Relaxed point defects in BiCoC3O3 (I41/amd)

Each is one defect in a periodic cell, named by the atoms that it adds and removes. Nearby atoms may have rearranged, and its site needn't be the most stable one. Unless it was free, the lattice is the bulk crystal's, which may come from another functional.

Zr in place of one Bi atom (Bi31C96Co32O96Zr, charge +1), relaxed in r2SCAN+rVV10:
256
Lattice="15.3142 0 -9.0336 0 -15.3142 -9.0336 0 15.3142 -9.0336" pbc="T T T"
C 14.022 0.717 -24.652
O 13.177 -0.057 -24.486
Co 13.041 -3.961 -23.028
Bi 15.187 -2.337 -22.852
Bi 15.259 -5.571 -22.724
C 12 -2.566 -22.735
O 11.542 1.584 -22.726
O 11.272 -1.687 -22.553
C 12.314 2.424 -22.54
Co 13.317 3.823 -22.214
O 9.733 3.724 -21.355
Co 7.626 -1.666 -20.66
C 13.5 3.808 -20.477
O 13.072 7.502 -20.485
O 13.021 -7.842 -20.447
Bi 9.262 -3.847 -20.392
C 8.996 -0.606 -20.36
O 12.729 0.034 -20.398
C 13.874 -7.082 -20.275
Bi 13.552 -3.899 -20.316
C 13.595 -0.718 -20.267
C 6.242 -0.622 -20.345
C 13.921 8.265 -20.294
O 5.392 0.14 -20.161
O 9.833 0.176 -20.189
C 9.709 3.76 -20.197
Co 15.11 -1.597 -20.118
Co 15.247 -6.016 -19.99
Co 15.302 9.306 -19.972
O 13.443 3.806 -19.322
O 15.281 -9.457 -19.152
O 15.216 1.681 -19.015
Co 9.869 3.801 -18.451
Co 5.476 3.817 -18.445
O 11.656 -6.045 -18.196
C 15.246 -5.806 -18.246
O 3.643 -1.593 -18.171
Bi 7.663 2.176 -18.181
C 10.907 5.191 -18.152
Bi 7.677 5.447 -18.195
O 11.594 9.226 -18.237
C 15.304 9.451 -18.226
C 15.296 13.53 -18.203
C 10.855 -10.142 -18.115
O 11.594 -1.586 -18.144
C 4.424 2.448 -18.105
C 10.915 2.429 -18.107
C 15.29 -9.405 -17.997
C 10.877 -5.212 -17.995
C 4.4 -2.451 -17.998
C 10.845 -2.451 -17.973
O 11.67 6.043 -17.976
C 10.841 10.085 -18.046
O 11.614 -9.287 -17.928
Bi 7.63 -5.476 -17.929
Bi 7.632 -2.211 -17.939
O 3.653 1.61 -17.89
O 11.686 1.589 -17.906
C 15.265 1.742 -17.858
Co 5.437 -3.838 -17.684
Co 9.818 -3.846 -17.671
O 15.254 -5.778 -17.09
O 15.311 9.419 -17.068
O 15.29 13.58 -17.043
O 13.283 11.414 -16.893
O 1.989 -3.856 -16.837
O 13.346 -3.695 -16.828
Co 15.305 -9.189 -16.258
Co 15.307 5.999 -16.153
Co 15.305 1.615 -16.117
Co 0.08 1.732 -15.986
Bi 1.667 3.994 -15.966
O 5.414 7.791 -15.963
O 9.898 7.81 -15.968
C 9.609 11.451 -15.978
Bi 13.721 -11.388 -15.909
C 13.901 -8.173 -15.941
O 5.369 -7.548 -15.946
O 9.866 -7.546 -15.936
C 5.585 -3.824 -15.937
C 9.651 -3.848 -15.926
O 5.409 -0.16 -15.921
O 9.898 -0.167 -15.929
Bi 13.669 3.808 -15.887
C 13.912 7.03 -15.858
C 6.228 -8.301 -15.766
C 9.003 -8.298 -15.768
C 6.27 0.597 -15.758
C 9.041 0.591 -15.759
C 13.934 0.558 -15.799
C 6.278 7.042 -15.787
C 9.045 7.05 -15.784
Bi 9.258 -11.525 -15.712
O 13.02 -7.452 -15.742
C 1.974 -3.876 -15.68
C 13.325 -3.749 -15.67
C 1.451 0.692 -15.664
Bi 6.034 3.824 -15.731
Bi 9.301 3.819 -15.726
O 13.05 7.785 -15.691
C 13.238 11.367 -15.738
O 13.09 -0.217 -15.638
Co 7.619 -9.341 -15.461
O 2.271 -0.11 -15.529
Co 7.657 1.639 -15.459
Co 7.664 6.001 -15.476
O 5.555 -3.805 -14.779
O 9.662 -3.845 -14.768
O 9.592 11.436 -14.82
O 7.603 -5.851 -14.584
O 7.646 -1.824 -14.573
O 7.615 9.416 -14.518
O 7.618 13.501 -14.531
Co 2.092 -3.875 -13.929
Co 13.135 -3.805 -13.926
C 7.607 -13.534 -13.719
C 7.643 -9.519 -13.715
O 3.963 -9.246 -13.668
Bi 15.308 -5.456 -13.658
O 3.88 1.648 -13.698
O 11.332 1.573 -13.687
C 7.66 1.811 -13.713
C 7.661 5.834 -13.729
O 11.318 6.047 -13.674
C 11.991 9.972 -13.675
O 11.37 -9.324 -13.604
C 3.155 -5.243 -13.593
C 12.104 -5.205 -13.634
C 3.085 -2.461 -13.577
C 12.081 -2.435 -13.594
C 3.154 2.536 -13.551
O 4.048 6.155 -13.598
C 3.223 10.106 -13.584
C 3.212 -10.104 -13.479
O 11.362 -6.073 -13.454
Zr 0.155 2.376 -13.498
C 12.083 2.429 -13.489
C 12.076 5.195 -13.478
Bi 0.016 5.633 -13.529
O 11.228 9.128 -13.475
C 12.139 -10.159 -13.411
O 3.924 -6.082 -13.397
C 7.619 -5.848 -13.425
C 7.645 -1.823 -13.415
O 11.319 -1.587 -13.397
Bi 15.307 2.173 -13.407
C 3.287 5.306 -13.445
Bi 15.301 5.461 -13.433
O 3.976 9.247 -13.399
C 7.626 9.434 -13.361
C 7.62 13.485 -13.374
O 3.786 -1.572 -13.342
Co 13.123 3.813 -13.162
Co 2.148 3.935 -13.241
O 7.604 -13.536 -12.561
O 7.679 -9.52 -12.557
O 7.659 1.803 -12.556
O 7.651 5.834 -12.571
O 0.941 0.669 -12.403
O 5.623 -11.497 -12.316
O 5.613 3.798 -12.328
O 9.679 3.804 -12.301
C 0.689 -0.358 -11.819
Co 7.636 -6.022 -11.68
Co 7.634 -1.65 -11.67
Co 7.636 9.28 -11.612
C 1.893 3.856 -11.515
C 1.986 -11.497 -11.421
O 2.2 -7.791 -11.416
C 6.258 -7.074 -11.369
C 9.028 -7.058 -11.38
Bi 6.003 -3.835 -11.424
Bi 9.267 -3.834 -11.408
C 6.243 -0.609 -11.386
O 13.062 0.162 -11.408
C 13.304 3.792 -11.418
O 2.232 7.514 -11.432
Bi 5.998 11.46 -11.368
C 9.019 -0.609 -11.345
C 6.258 8.234 -11.298
C 9.024 8.242 -11.302
C 1.375 8.271 -11.252
C 5.637 -11.503 -11.159
O 5.406 -7.835 -11.188
O 9.889 -7.812 -11.208
C 1.335 -7.045 -11.245
Bi 1.506 -3.799 -11.242
Bi 13.663 -3.822 -11.199
C 13.917 -0.597 -11.231
O 5.376 0.145 -11.236
O 9.877 0.143 -11.153
C 5.616 3.796 -11.169
Bi 1.63 11.491 -11.182
C 9.663 3.788 -11.144
O 5.406 7.472 -11.114
O 9.882 7.486 -11.122
Co 15.303 -1.636 -10.913
O 1.853 3.77 -10.362
O 1.966 -11.507 -10.262
O 13.32 3.766 -10.26
O 0.011 5.91 -10.024
O 0.015 -13.599 -9.887
Co 5.423 3.789 -9.428
Co 9.822 3.784 -9.396
C 0.018 -1.74 -9.335
O 3.613 -6.045 -9.245
O 3.622 -1.607 -9.232
Bi 7.628 2.147 -9.154
O 3.656 9.227 -9.172
C 4.449 -10.102 -9.107
O 11.616 -1.604 -9.134
C 4.375 2.404 -9.143
C 4.375 5.167 -9.113
Bi 7.625 5.425 -9.147
Bi 7.617 -5.477 -8.962
C 4.382 -5.205 -9.038
C 4.387 -2.453 -9.032
C 10.852 -2.459 -8.974
Bi 7.623 -2.203 -8.953
O 3.599 1.555 -9.008
C 10.873 2.414 -9.048
C 4.407 10.086 -8.976
O 3.695 -9.242 -8.923
C 0.004 5.862 -8.867
O 3.602 6.011 -8.938
O 11.647 1.581 -8.828
C 0.047 -13.566 -8.737
Co 5.431 -3.832 -8.708
Co 9.804 -3.845 -8.687
O 0.144 -1.701 -8.189
O 1.999 -3.829 -7.769
C 5.606 -3.841 -6.961
C 1.371 -8.135 -6.924
O 5.378 -0.186 -6.945
O 9.885 -0.17 -6.888
C 1.396 0.598 -6.774
C 6.235 0.566 -6.753
Bi 1.631 3.813 -6.85
C 1.374 7.042 -6.804
O 2.239 -7.396 -6.729
C 9.014 0.575 -6.725
Bi 5.977 3.789 -6.697
C 2.009 -3.822 -6.611
O 2.267 -0.142 -6.6
O 2.226 7.804 -6.625
Co 7.619 1.608 -6.431
O 5.612 -3.847 -5.803
Co 2.186 -3.822 -4.865
C 3.235 -2.442 -4.551
Bi 0.01 -2.177 -4.608
O 3.973 1.585 -4.625
O 3.996 -1.592 -4.364
C 3.217 2.441 -4.442
Co 2.17 3.824 -4.129
O 2.233 0.157 -2.375
C 1.377 -0.601 -2.195

Zr in place of one Bi atom (Bi31C96Co32O96Zr, atomic moments summing to 0.7 μB), loosely relaxed in r2SCAN+rVV10:
256
Lattice="15.3142 0 -9.0336 0 -15.3142 -9.0336 0 15.3142 -9.0336" pbc="T T T"
Co 15.119 1.799 -24.896
C 13.751 0.729 -24.78
O 12.941 -0.096 -24.715
Co 13.13 -3.915 -22.98
Bi 15.304 -5.588 -22.729
O 11.403 1.657 -22.712
C 12.165 -2.486 -22.62
C 12.109 2.555 -22.504
Bi 15.174 5.654 -22.546
O 11.477 -1.587 -22.382
Zr 15.206 2.425 -22.415
Co 13.068 3.958 -22.124
O 9.549 3.76 -21.351
O 14.22 0.676 -21.318
C 14.542 -0.354 -20.81
Co 7.642 -1.654 -20.68
O 13.054 -7.785 -20.498
O 12.981 7.615 -20.464
Bi 9.292 -3.828 -20.449
C 9.028 -0.609 -20.393
C 13.44 3.756 -20.436
C 13.925 -7.052 -20.298
Bi 13.77 -3.806 -20.294
C 6.257 -0.624 -20.331
C 13.878 8.322 -20.29
O 9.888 0.15 -20.233
C 9.609 3.778 -20.195
O 5.402 0.126 -20.118
Co 15.296 9.314 -19.968
O 13.493 3.603 -19.283
O 15.145 -9.513 -19.127
O 15.118 5.958 -19.038
Co 9.84 3.793 -18.456
Co 5.468 3.827 -18.431
O 11.692 -6.032 -18.27
O 11.656 -1.588 -18.289
C 10.902 -10.162 -18.227
Bi 7.634 2.173 -18.178
C 10.924 5.151 -18.166
Bi 7.666 5.447 -18.175
C 15.268 9.441 -18.222
O 11.675 -9.313 -18.088
C 10.924 -5.192 -18.061
C 10.9 -2.438 -18.077
O 3.684 -1.633 -18.112
C 10.871 2.401 -18.149
C 4.397 2.461 -18.11
O 11.632 9.257 -18.14
C 15.169 -9.43 -17.971
Bi 7.708 -5.487 -17.99
C 4.447 -2.49 -17.963
Bi 7.665 -2.216 -17.964
O 11.62 1.537 -17.972
O 11.716 5.977 -17.994
C 10.877 10.119 -17.981
O 3.623 1.627 -17.909
C 15.201 5.877 -17.886
Co 5.497 -3.882 -17.704
Co 9.864 -3.823 -17.739
O 15.292 -1.723 -17.26
O 15.301 -5.738 -17.097
O 0.068 -1.696 -17.052
O 15.234 9.388 -17.065
O 13.306 -3.749 -16.806
O 13.311 11.508 -16.848
Co 15.202 -9.155 -16.243
Co 15.286 5.981 -16.138
O 9.949 -7.564 -16.045
O 5.457 -7.495 -15.987
C 5.696 -3.963 -15.964
C 9.691 -3.804 -15.992
C 9.667 11.552 -15.951
C 9.079 -8.304 -15.857
C 13.836 -8.09 -15.94
O 9.854 -0.203 -15.949
O 5.348 -0.116 -15.94
C 13.98 0.571 -15.895
Bi 13.701 3.756 -15.905
Bi 1.462 3.968 -15.874
O 5.433 7.806 -15.936
O 9.924 7.77 -15.942
Bi 9.307 -11.515 -15.769
Bi 13.549 -11.321 -15.832
C 6.307 -8.264 -15.825
C 2.02 -3.995 -15.769
C 6.231 0.612 -15.766
C 9.008 0.566 -15.768
C 6.286 7.044 -15.758
C 9.059 7.023 -15.76
C 13.896 7 -15.788
O 12.977 -7.339 -15.743
O 13.11 -0.175 -15.736
Bi 6.004 3.818 -15.716
Bi 9.294 3.793 -15.732
C 13.293 11.443 -15.692
C 13.299 -3.778 -15.648
O 13.034 7.749 -15.602
Co 7.683 -9.321 -15.526
Co 7.637 1.628 -15.463
Co 7.665 5.994 -15.45
O 1.727 -0.094 -14.859
C 0.969 0.818 -14.871
O 5.714 -4.04 -14.808
O 9.672 -3.779 -14.834
O 9.676 11.575 -14.793
O 7.563 -1.849 -14.58
O 7.703 9.476 -14.579
O 7.59 13.53 -14.55
O 7.802 -5.957 -14.521
Co 2.22 -3.995 -14.028
Co 13.126 -3.802 -13.901
C 7.692 -9.445 -13.777
C 3.293 -2.618 -13.764
Bi 0.08 -2.354 -13.831
O 11.36 1.523 -13.761
C 7.621 -13.538 -13.747
O 4.01 -9.269 -13.699
Bi 15.297 -5.464 -13.66
C 3.25 -5.383 -13.685
O 3.756 1.724 -13.663
C 7.628 1.808 -13.719
C 7.665 5.799 -13.708
O 3.951 6.088 -13.685
C 12.067 -5.176 -13.595
C 12.094 -2.415 -13.579
O 4.068 -1.773 -13.617
O 11.36 5.977 -13.622
C 12.056 10.04 -13.618
C 3.213 10.082 -13.62
C 3.25 -10.119 -13.503
O 11.147 -9.173 -13.45
O 4.002 -6.233 -13.464
C 12.119 2.367 -13.537
C 2.964 2.549 -13.476
C 3.161 5.278 -13.456
O 11.29 -6.015 -13.413
C 7.738 -5.904 -13.367
C 7.604 -1.847 -13.422
O 11.345 -1.554 -13.388
C 12.119 5.121 -13.443
O 3.964 9.221 -13.436
O 11.27 9.212 -13.432
C 7.688 9.47 -13.421
C 7.609 13.509 -13.393
C 11.923 -10.007 -13.262
Co 13.168 3.732 -13.172
Co 1.993 3.969 -13.152
O 7.586 -13.58 -12.591
O 7.694 -9.389 -12.621
O 7.611 1.815 -12.561
O 7.662 5.783 -12.549
O 9.687 3.74 -12.364
O 5.693 -11.449 -12.299
O 5.553 3.812 -12.34
Co 7.646 -1.661 -11.678
Co 7.671 9.285 -11.677
Co 7.668 -6.028 -11.618
O 2.596 -0.058 -11.504
C 2.005 -11.472 -11.437
O 2.219 -7.901 -11.379
Bi 6.02 -3.846 -11.399
Bi 9.297 -3.832 -11.394
C 1.698 -0.766 -11.357
C 6.28 -0.6 -11.359
C 9.033 -0.613 -11.398
O 13.158 0.22 -11.379
C 13.382 3.607 -11.431
C 1.808 3.992 -11.422
O 2.209 7.488 -11.395
C 6.284 8.243 -11.377
C 9.052 8.239 -11.363
Bi 6.024 11.463 -11.395
C 6.277 -7.066 -11.321
Bi 1.71 -3.931 -11.318
C 1.377 -7.123 -11.223
C 9.044 -7.061 -11.248
Bi 13.685 -3.792 -11.181
C 13.995 -0.563 -11.215
O 9.889 0.149 -11.236
O 5.449 0.183 -11.171
C 5.587 3.805 -11.183
C 9.672 3.75 -11.206
O 5.427 7.485 -11.204
O 9.903 7.478 -11.177
C 1.355 8.252 -11.233
Bi 1.648 11.468 -11.19
C 5.662 -11.471 -11.142
O 5.42 -7.823 -11.147
Co 0.178 -1.624 -11.135
O 9.892 -7.814 -11.019
Co 0.017 -6.036 -10.959
O 1.964 -11.438 -10.281
O 13.437 3.48 -10.282
O 1.86 4.014 -10.264
O 0.34 1.666 -10.023
O 0.399 -13.797 -9.671
Co 9.836 3.777 -9.461
C 0.035 -1.755 -9.38
Co 5.448 3.806 -9.435
O 3.654 -6.037 -9.218
C 0.002 -5.798 -9.218
O 11.649 -1.583 -9.212
Bi 7.628 2.162 -9.181
Bi 7.66 5.422 -9.206
O 3.708 9.202 -9.234
C 0.057 13.552 -9.175
C 4.433 -10.098 -9.08
O 3.682 -1.567 -9.136
C 4.379 2.444 -9.117
C 10.847 2.376 -9.117
C 4.437 5.207 -9.099
C 4.42 -5.195 -9.005
C 4.434 -2.429 -8.969
C 10.884 -2.427 -9.006
C 4.461 10.054 -9.023
O 3.685 -9.237 -8.889
Bi 7.659 -5.46 -8.899
Bi 7.654 -2.171 -8.949
O 11.57 1.498 -8.913
O 3.593 1.613 -8.938
C 0.203 1.73 -8.873
O 3.703 6.077 -8.892
Co 5.466 -3.823 -8.668
Co 9.839 -3.802 -8.662
C 0.213 -13.689 -8.534
O 1.985 11.36 -7.892
O 2.001 -3.756 -7.794
Co 0.073 1.597 -7.131
O 5.4 -0.152 -6.955
C 1.303 -8.157 -6.915
C 5.641 -3.842 -6.923
O 9.878 -0.207 -6.885
Bi 1.663 3.828 -6.867
C 1.444 0.552 -6.778
C 6.264 0.597 -6.777
C 1.369 7.017 -6.835
O 2.196 -7.444 -6.725
C 9.034 0.571 -6.739
Bi 6.033 3.825 -6.716
O 2.237 7.768 -6.692
C 2.005 -3.794 -6.636
O 2.29 -0.213 -6.587
Co 7.653 1.626 -6.459
O 5.638 -3.862 -5.766
Co 2.19 -3.833 -4.892
C 3.251 -2.467 -4.567
Bi 0.008 -2.18 -4.611
O 4.043 1.596 -4.626
O 4.027 -1.628 -4.381
Bi 0.067 2.131 -4.409
C 3.274 2.442 -4.445
Bi 0 5.416 -4.383
Co 2.209 3.813 -4.148
O 2.335 0.075 -2.428
C 1.453 -0.645 -2.227
Co 0.04 -1.644 -1.892

As in place of one O atom (AsBi16C48Co16O47, charge -1), loosely relaxed in r2SCAN+rVV10:
128
Lattice="-7.6571 -7.6571 -4.5168 7.6571 -7.6571 4.5168 -7.6571 -7.6571 13.5504" pbc="T T T"
C -6.158 -7.048 -2.265
O -5.288 -7.802 -2.15
O -3.467 -5.734 -0.407
Co -5.508 -11.51 -0.306
C -4.366 -10.194 -0.095
C -4.282 -4.963 -0.104
Bi -7.673 -9.833 0.02
O -3.49 -9.436 -0.039
C -4.486 -12.889 0.064
C -0.039 -9.493 0.076
C 0.064 -13.547 0.231
O -0.041 -5.821 0.964
O 0.093 -1.715 0.955
O -1.929 -3.685 1.244
O 1.973 -3.854 1.312
As -5.399 -7.344 1.683
Co 0.015 -9.265 1.808
Co 0.094 -13.681 1.975
Bi 1.651 -11.426 2.131
C -1.364 -8.234 2.132
C 1.395 -8.217 2.108
Bi -1.579 -11.485 2.184
C -6.653 -8.384 2.2
C -1.286 -14.712 2.326
O -2.217 -7.473 2.318
O 2.248 -7.456 2.29
Bi -9.501 -11.658 2.384
Bi -6.14 -11.463 2.419
C -1.976 -3.777 2.401
O -2.139 -15.472 2.515
C 1.95 -3.861 2.473
Co -7.977 -9.493 2.695
Co -2.236 -3.886 4.126
O -3.889 -13.701 4.397
C -7.686 -13.512 4.404
C -7.807 -9.584 4.426
O -3.99 -9.228 4.393
O 4.034 -9.07 4.388
C -3.285 -5.268 4.386
Bi -0.052 -5.504 4.472
C -12.14 -12.927 4.626
C -3.138 -12.836 4.572
C -3.21 -10.066 4.561
C 3.269 -9.921 4.555
Bi 0.016 -9.776 4.551
O -4.055 -6.114 4.578
O -3.998 -16.963 4.717
Bi 0.165 -13.104 4.688
Co 2.263 -11.337 4.834
O 3.943 -6.071 4.792
Co -2.139 -11.423 4.877
O -7.652 -13.491 5.566
O -7.675 -9.518 5.581
O -9.737 -11.542 5.743
O -5.589 -11.504 5.749
C -1.982 -11.403 6.618
C 2.059 -11.401 6.576
O -2.268 -7.91 6.713
O 2.247 -7.802 6.698
C -6.276 -7.081 6.709
C -9.028 -15.937 6.762
C -6.272 -15.934 6.783
O -2.389 -15.164 6.753
C -1.638 -16.029 6.929
O -9.881 -15.176 6.948
C -9.687 -11.51 6.899
C -5.597 -11.49 6.905
O -5.416 -7.837 6.874
C -1.408 -7.152 6.888
C 1.367 -7.069 6.874
O -5.435 -15.159 6.977
Co -0.049 -6.079 7.19
O 2.006 -11.471 7.73
O -2.028 -11.388 7.777
O -0.147 -13.437 8.065
O 0.047 -9.483 8.071
Co -9.82 -11.481 8.648
Co -5.445 -11.478 8.656
O -11.66 -16.93 8.915
Bi -7.628 -13.109 8.892
Bi -7.629 -9.839 8.883
O -3.748 -16.91 9.002
C -10.86 -12.862 8.975
C -4.402 -12.854 8.991
C 4.413 -10.16 9.011
C -4.412 -10.091 8.983
O -3.746 -6.146 8.979
C -4.48 -17.793 9.149
Bi -7.689 -17.554 9.17
O -11.616 -13.718 9.156
O -3.646 -13.703 9.209
C -0.074 -13.487 9.216
C 0.033 -9.49 9.227
O -3.666 -9.234 9.198
Co -5.515 -19.187 9.438
Co -0.015 -13.697 10.961
Co 0.01 -9.323 10.975
C -9.696 -19.258 11.139
O -9.869 -15.445 11.072
C -5.677 -19.18 11.182
O -5.424 -15.494 11.163
Bi -1.64 -11.497 11.202
Bi 1.649 -11.515 11.23
O -5.365 -7.47 11.155
C -9.02 -14.687 11.277
C -6.262 -14.713 11.326
C -1.392 -14.743 11.271
C -6.225 -8.231 11.3
Bi -9.258 -11.454 11.362
Bi -5.991 -11.473 11.371
O -2.251 -15.497 11.454
Co -7.636 -13.655 11.612
Co -7.612 -9.267 11.6
O -9.678 -19.334 12.292
O -5.655 -19.168 12.34
O -7.744 -17.179 12.467
O -7.613 -21.241 12.623
O -4.04 -13.733 13.37
C -7.67 -13.479 13.359
C -7.591 -9.411 13.35
C -3.202 -17.75 13.468
O -3.958 -16.893 13.647
C -3.274 -12.89 13.571
C -3.251 -10.133 13.621
Bi -0.029 -13.165 13.667
Co -2.217 -11.527 13.91
O -2.214 -15.145 15.643
C -1.349 -15.896 15.815

As in place of one O atom (AsBi16C48Co16O47, charge +1), relaxed in r2SCAN+rVV10:
128
Lattice="-7.6571 -7.6571 -4.5168 7.6571 -7.6571 4.5168 -7.6571 -7.6571 13.5504" pbc="T T T"
C -6.294 -7.005 -2.41
O -5.456 -7.774 -2.195
Co -5.526 -11.387 -0.322
C -4.371 -10.048 -0.172
O -3.532 -9.26 -0.152
O -3.669 -6.057 -0.166
Bi -7.67 -9.718 -0.101
C 0.023 -13.434 0.033
C -4.506 -12.791 -0.009
C -4.428 -5.2 -0.001
C -0.058 -9.44 0.127
O -0.044 -5.771 1.018
O 0.005 -1.838 1.043
O -2.079 -3.782 1.322
O 2.018 -3.838 1.291
Co -0.01 -13.614 1.774
Co -0.009 -9.247 1.872
O -4.939 -8.036 1.963
C -1.389 -14.658 2.094
Bi -1.644 -11.432 2.106
Bi 1.635 -11.436 2.083
C -5.998 -8.41 2.24
C -1.353 -8.178 2.248
C 1.372 -8.198 2.177
O -2.232 -15.423 2.307
Bi -9.275 -11.37 2.386
Bi -6.034 -11.401 2.365
O 2.207 -7.421 2.374
C 1.978 -3.785 2.443
O -2.157 -7.384 2.504
C -2.042 -3.741 2.474
Co -7.67 -13.54 2.614
Co -7.631 -8.94 2.699
Co -2.184 -3.707 4.228
O -4.022 -13.658 4.278
C -7.667 -13.471 4.382
C -7.622 -9.322 4.439
O 3.966 -9.216 4.352
Bi -0.039 -5.39 4.388
O -4.163 -16.883 4.454
Bi 0.003 -13.1 4.509
C -3.241 -12.831 4.501
C 3.219 -10.084 4.515
O -3.969 -9.206 4.517
C -3.215 -5.106 4.531
C -12.042 -12.85 4.612
C -3.213 -10.075 4.621
Bi 0.004 -9.824 4.581
O -3.947 -5.985 4.685
O 3.877 -6.016 4.676
Co 2.18 -11.474 4.821
Co -2.175 -11.477 4.854
O -7.673 -13.564 5.531
O -7.607 -9.48 5.579
O -5.644 -11.518 5.786
O -9.634 -11.446 5.785
O -2.626 -15.578 6.477
C -1.977 -11.498 6.6
C 2.002 -11.46 6.565
O 2.169 -7.734 6.579
O -2.225 -7.718 6.652
C -9.066 -16.002 6.763
C -6.324 -15.982 6.751
C -1.587 -15.999 6.763
C 1.347 -6.952 6.792
C -1.39 -6.941 6.828
O -5.497 -15.194 6.934
C -9.637 -11.459 6.944
C -5.637 -11.513 6.945
C -6.195 -7.087 6.91
O -9.899 -15.225 6.957
O -5.306 -7.808 7.08
As 0.091 -14.129 7.591
O 2.001 -11.451 7.724
O -1.966 -11.497 7.758
O -0.02 -9.396 8.046
Co -9.819 -11.478 8.686
Co -5.45 -11.518 8.687
O -11.642 -16.94 8.912
Bi -7.648 -13.137 8.946
C 4.328 -10.02 8.929
O -3.587 -6.012 8.95
O -3.686 -16.893 8.959
C -10.876 -12.856 8.975
C -4.42 -12.916 8.983
C -4.384 -10.154 9.012
Bi -7.622 -9.865 8.966
C -4.443 -17.753 9.115
O -3.67 -13.781 9.148
O -11.647 -13.702 9.141
Bi -7.679 -17.547 9.167
C -0.027 -9.491 9.2
O -3.608 -9.319 9.208
C 0.038 -13.913 9.347
Co -5.468 -19.148 9.424
Co -0.029 -9.394 10.955
O -9.896 -15.457 11.087
Co 0.02 -13.813 11.055
C -9.718 -19.204 11.151
C -5.618 -19.098 11.172
O -5.446 -15.515 11.195
Bi -1.627 -11.596 11.219
Bi 1.601 -11.559 11.243
O -5.382 -7.538 11.158
C -9.043 -14.71 11.317
C -1.418 -14.759 11.406
C -6.288 -14.742 11.374
Bi -9.283 -11.486 11.405
Bi -6.006 -11.512 11.408
C -6.242 -8.284 11.363
O -2.298 -15.492 11.562
Co -7.661 -13.678 11.67
Co -7.633 -9.315 11.69
O -9.738 -19.23 12.308
O -5.606 -19.051 12.328
O -7.598 -21.108 12.425
O -7.756 -17.145 12.521
C -7.683 -13.474 13.41
C -7.638 -9.494 13.433
C -3.197 -17.751 13.542
O -4.036 -13.754 13.455
C -3.26 -12.913 13.62
C -3.233 -10.144 13.603
O -3.95 -16.899 13.754
Bi 0.013 -13.137 13.775
Co -2.202 -11.536 13.921
O -2.208 -15.156 15.736
C -1.355 -15.92 15.905

As in place of one O atom (AsBi16C48Co16O47, atomic moments summing to 0.9 μB), loosely relaxed in r2SCAN+rVV10:
128
Lattice="-7.6571 -7.6571 -4.5168 7.6571 -7.6571 4.5168 -7.6571 -7.6571 13.5504" pbc="T T T"
C -6.146 -7.041 -2.288
O -5.284 -7.795 -2.141
O -3.477 -5.726 -0.415
Co -5.525 -11.547 -0.248
C -4.277 -4.926 -0.153
C -4.408 -10.207 -0.028
Bi -7.683 -9.863 0.03
C -0.043 -9.482 0.034
O -3.558 -9.425 0.042
C -4.492 -12.933 0.091
C 0.078 -13.548 0.204
O -0.073 -5.764 0.981
O 0.128 -1.764 0.979
O -1.991 -3.647 1.288
O 2.018 -3.887 1.363
As -5.504 -7.251 1.636
Co -0.009 -9.255 1.77
Co 0.103 -13.671 1.953
Bi -1.574 -11.491 2.114
Bi 1.661 -11.396 2.063
C -1.404 -8.233 2.07
C 1.363 -8.193 2.067
C -6.704 -8.347 2.187
O -2.269 -7.483 2.243
C -1.267 -14.723 2.301
O 2.208 -7.426 2.257
Bi -9.468 -11.689 2.396
Bi -6.186 -11.552 2.427
C -2.014 -3.76 2.441
O -2.107 -15.495 2.495
C 1.981 -3.894 2.519
Co -7.948 -9.489 2.732
Co -2.242 -3.891 4.174
O -3.952 -9.283 4.27
O 4.049 -9.023 4.338
O -3.901 -13.732 4.356
C -7.698 -13.576 4.41
C -3.302 -5.276 4.386
C -3.132 -12.884 4.529
C -3.183 -10.12 4.483
C 3.281 -9.873 4.485
Bi 0.017 -9.756 4.491
C -7.821 -9.575 4.484
O -4.067 -6.134 4.527
Bi -0.081 -5.542 4.455
Bi 0.175 -13.051 4.622
C -12.127 -12.926 4.616
O -3.993 -16.95 4.752
Co -2.116 -11.475 4.829
Co 2.27 -11.288 4.758
O 3.942 -6.109 4.809
O -7.649 -13.532 5.566
O -7.689 -9.507 5.632
O -5.582 -11.506 5.748
O -9.71 -11.564 5.756
C 2.09 -11.343 6.505
C -2.006 -11.405 6.581
O -2.279 -7.97 6.694
O 2.223 -7.873 6.685
C -6.283 -7.064 6.687
C -9.042 -15.931 6.794
C -6.283 -15.932 6.799
O -2.39 -15.194 6.801
O -5.414 -7.815 6.826
C -9.668 -11.516 6.912
C -5.596 -11.486 6.906
C -1.422 -7.217 6.883
C 1.342 -7.144 6.86
C -1.629 -16.042 6.993
O -9.893 -15.17 6.981
O -5.437 -15.164 6.983
Co -0.064 -6.137 7.186
O -2.074 -11.361 7.734
O 2.058 -11.41 7.66
O -0.145 -13.359 8.068
O 0.023 -9.519 8.095
Co -9.808 -11.47 8.659
Co -5.438 -11.468 8.652
Bi -7.619 -13.108 8.909
Bi -7.618 -9.821 8.902
O -3.727 -6.137 8.948
O -11.659 -16.937 8.962
O -3.722 -16.92 9.014
C -10.849 -12.847 8.997
C -4.393 -12.844 8.986
C -4.409 -10.077 8.977
C 4.406 -10.158 9.059
C -4.463 -17.796 9.16
Bi -7.683 -17.549 9.195
O -11.607 -13.7 9.189
O -3.635 -13.693 9.198
C -0.084 -13.437 9.22
O -3.664 -9.216 9.185
C 0.01 -9.504 9.253
Co -5.499 -19.189 9.445
Co -0.025 -13.68 10.959
Co -0.005 -9.319 10.997
O -9.857 -15.434 11.102
C -9.696 -19.257 11.173
C -5.66 -19.183 11.189
O -5.41 -15.482 11.179
Bi -1.661 -11.49 11.233
Bi 1.633 -11.504 11.241
O -5.339 -7.465 11.171
C -9.005 -14.676 11.299
C -6.247 -14.702 11.347
C -1.401 -14.729 11.273
C -6.198 -8.226 11.322
Bi -5.961 -11.468 11.377
Bi -9.244 -11.439 11.373
O -2.258 -15.486 11.456
Co -7.623 -13.642 11.634
Co -7.586 -9.263 11.627
O -9.703 -19.322 12.33
O -5.638 -19.165 12.347
O -7.733 -17.183 12.427
O -7.601 -21.222 12.598
O -4.023 -13.743 13.4
C -7.675 -13.444 13.375
C -7.559 -9.434 13.373
C -3.19 -17.739 13.475
C -3.259 -12.898 13.602
O -3.951 -16.887 13.659
Bi -0.021 -13.172 13.675
C -3.246 -10.137 13.66
Co -2.207 -11.53 13.947
O -2.188 -15.142 15.662
C -1.321 -15.89 15.84
